Relaxed structures: Im-3m Li(100) on I41md NbP(001)

9 cells of Li(100) on 10 of NbP(001), with [010] along [3-10]; the film is strained by +1.2% and +1.2% in the plane and −1.7% along its normal. The learned potential PET-MAD placed the film on the substrate, for up to three pairs of terminations. DFT then relaxed up to 6 Å on each side of the interface, with the rest of the substrate held and the rest of the film rigid, and the same atoms of each slab alone.

The interface (Li63Nb50P50), relaxed in r2SCAN+rVV10:
163
Lattice="3.3343 10.0029 0 -10.0029 3.3343 0 0 0 38.4" pbc="T T F"
P -1.667 1.659 7.381
P -8.335 4.993 7.381
P -5.001 4.993 7.381
P -1.667 4.993 7.381
P -8.335 8.327 7.381
P -5.001 8.327 7.381
P -1.667 8.327 7.381
P 1.668 8.327 7.381
P -5.001 11.662 7.381
P -1.667 11.662 7.381
Nb -6.665 3.326 8.264
Nb -3.331 3.326 8.264
Nb 0.003 3.326 8.264
Nb -6.665 6.66 8.264
Nb -3.331 6.66 8.264
Nb 0.003 6.66 8.264
Nb -6.665 9.994 8.264
Nb -3.331 9.994 8.264
Nb 0.003 9.994 8.264
Nb -6.665 13.329 8.264
P -3.333 1.66 10.201
P 0.002 1.66 10.201
P -6.667 4.994 10.201
P -3.333 4.994 10.201
P 0.002 4.994 10.201
P -6.667 8.328 10.201
P -3.333 8.328 10.201
P 0.002 8.328 10.201
P -6.667 11.663 10.201
P -3.333 11.663 10.201
Nb -8.335 3.328 11.166
Nb -5 3.328 11.166
Nb -1.666 3.328 11.166
Nb -8.335 6.662 11.166
Nb -5 6.662 11.166
Nb -1.666 6.662 11.166
Nb 1.668 6.662 11.166
Nb -5 9.997 11.166
Nb -1.666 9.997 11.166
Nb 1.668 9.997 11.166
P 0 0 13.057
P -6.669 3.334 13.057
P -3.334 3.334 13.057
P 0 3.334 13.057
P -6.669 6.669 13.057
P -3.334 6.669 13.057
P 0 6.669 13.057
P -6.669 10.003 13.057
P -3.334 10.003 13.057
P 0 10.003 13.057
Nb -5.002 1.667 13.999
Nb -1.667 1.667 13.999
Nb -8.336 5.002 13.999
Nb -5.002 5.002 13.999
Nb -1.667 5.002 13.999
Nb 1.667 5.002 13.999
Nb -5.002 8.336 13.999
Nb -1.667 8.336 13.999
Nb 1.667 8.336 13.999
Nb -5.002 11.67 13.999
P -8.339 3.337 15.907
P -5.001 3.334 15.905
P -1.665 3.331 15.907
P -8.34 6.667 15.907
P -5.003 6.667 15.902
P -1.664 6.669 15.904
P 1.668 6.669 15.905
P -5.003 10.004 15.904
P -1.663 10.005 15.904
P 1.67 10.005 15.909
Nb -3.328 1.667 16.863
Nb -0.002 1.668 16.873
Nb -6.674 5.002 16.858
Nb -3.332 5.001 16.853
Nb 0.001 5.001 16.86
Nb -6.67 8.333 16.854
Nb -3.333 8.336 16.851
Nb 0.005 8.338 16.858
Nb -6.669 11.671 16.863
Nb -3.335 11.671 16.855
P -1.661 1.667 18.834
P -8.344 5.003 18.819
P -4.998 5.014 18.787
P -1.665 4.991 18.801
P 1.665 5.001 18.8
P -4.999 8.321 18.785
P 1.675 8.341 18.808
P -1.667 8.35 18.786
P -5.001 11.683 18.802
P -1.67 11.659 18.796
Nb -6.652 3.343 19.598
Nb -3.353 3.331 19.602
Nb 0.004 3.344 19.63
Nb -6.673 6.669 19.619
Nb -3.318 6.667 19.593
Nb -0.009 6.676 19.595
Nb -6.652 9.994 19.593
Nb -3.347 10 19.598
Nb 0.004 10.003 19.629
Nb 3.334 10.002 19.645
Li -5.01 5.087 21.232
Li -4.959 8.334 21.237
Li -1.697 8.302 21.226
Li -1.708 4.914 21.29
Li -8.415 5.032 21.321
Li 1.644 5.049 21.256
Li 1.75 8.262 21.267
Li -1.685 11.62 21.256
Li -4.946 11.736 21.276
Li -1.629 1.691 21.397
Li -6.652 3.544 22.507
Li -3.639 3.279 22.568
Li -0.17 6.486 22.566
Li 0.168 9.621 22.611
Li -6.359 10.142 22.59
Li -3.45 6.667 22.686
Li -6.814 6.982 22.71
Li -3.09 9.974 22.682
Li 0.165 3.367 23.28
Li 3.29 9.916 23.322
Li -5.616 5.329 24.439
Li 1.768 6.599 24.449
Li -2.409 4.598 24.465
Li -1.552 7.889 24.496
Li -4.848 8.71 24.5
Li -0.603 11.252 24.484
Li -3.81 11.998 24.525
Li -1.493 2.181 25.964
Li -4.827 3.292 25.964
Li -8.162 4.404 25.964
Li -0.382 5.515 25.964
Li -3.716 6.627 25.964
Li -7.05 7.738 25.964
Li 0.73 8.849 25.964
Li -2.605 9.961 25.964
Li -5.939 11.072 25.964
Li 0.73 3.294 27.621
Li -2.604 4.405 27.621
Li -5.939 5.517 27.621
Li 1.842 6.628 27.621
Li -1.493 7.739 27.621
Li -4.827 8.851 27.621
Li 2.953 9.962 27.621
Li -0.381 11.074 27.621
Li -3.716 12.185 27.621
Li -1.49 2.187 29.258
Li -4.824 3.298 29.258
Li -8.159 4.41 29.258
Li -0.379 5.521 29.258
Li -3.713 6.632 29.258
Li -7.047 7.744 29.258
Li 0.733 8.855 29.258
Li -2.601 9.967 29.258
Li -5.936 11.078 29.258
Li 0.733 3.297 31.075
Li -2.601 4.409 31.075
Li -5.935 5.52 31.075
Li 1.845 6.631 31.075
Li -1.49 7.743 31.075
Li -4.824 8.854 31.075
Li 2.956 9.966 31.075
Li -0.378 11.077 31.075
Li -3.712 12.189 31.075

The strained slab of Im-3m Li(100) alone (Li63), relaxed in r2SCAN+rVV10:
63
Lattice="3.3343 10.0029 0 -10.0029 3.3343 0 0 0 24" pbc="T T F"
Li 0.766 3.287 6.726
Li -2.569 4.398 6.726
Li -5.903 5.51 6.726
Li 1.877 6.621 6.726
Li -1.457 7.732 6.726
Li -4.791 8.844 6.726
Li 2.989 9.955 6.726
Li -0.346 11.067 6.726
Li -3.68 12.178 6.726
Li -1.457 2.175 8.597
Li -4.792 3.286 8.597
Li -8.126 4.397 8.597
Li -0.346 5.509 8.597
Li -3.68 6.62 8.597
Li -7.015 7.732 8.597
Li 0.766 8.843 8.597
Li -2.569 9.955 8.597
Li -5.903 11.066 8.597
Li 0.765 3.285 10.353
Li -2.569 4.396 10.353
Li -5.904 5.508 10.353
Li 1.876 6.619 10.353
Li -1.458 7.731 10.353
Li -4.792 8.842 10.353
Li 2.988 9.954 10.353
Li -0.346 11.065 10.353
Li -3.681 12.177 10.353
Li -1.458 2.173 12.002
Li -4.793 3.284 12.002
Li -8.127 4.396 12.002
Li -0.347 5.507 12.002
Li -3.681 6.619 12.002
Li -7.016 7.73 12.002
Li 0.764 8.841 12.002
Li -2.57 9.953 12.002
Li -5.904 11.064 12.002
Li 0.765 3.286 13.659
Li -2.569 4.397 13.659
Li -5.904 5.509 13.659
Li 1.876 6.62 13.659
Li -1.458 7.731 13.659
Li -4.792 8.843 13.659
Li 2.988 9.954 13.659
Li -0.347 11.066 13.659
Li -3.681 12.177 13.659
Li -1.455 2.179 15.296
Li -4.79 3.29 15.296
Li -8.124 4.402 15.296
Li -0.344 5.513 15.296
Li -3.678 6.624 15.296
Li -7.012 7.736 15.296
Li 0.768 8.847 15.296
Li -2.567 9.959 15.296
Li -5.901 11.07 15.296
Li 0.768 3.289 17.113
Li -2.566 4.401 17.113
Li -5.901 5.512 17.113
Li 1.879 6.623 17.113
Li -1.455 7.735 17.113
Li -4.789 8.846 17.113
Li 2.991 9.958 17.113
Li -0.343 11.069 17.113
Li -3.678 12.181 17.113
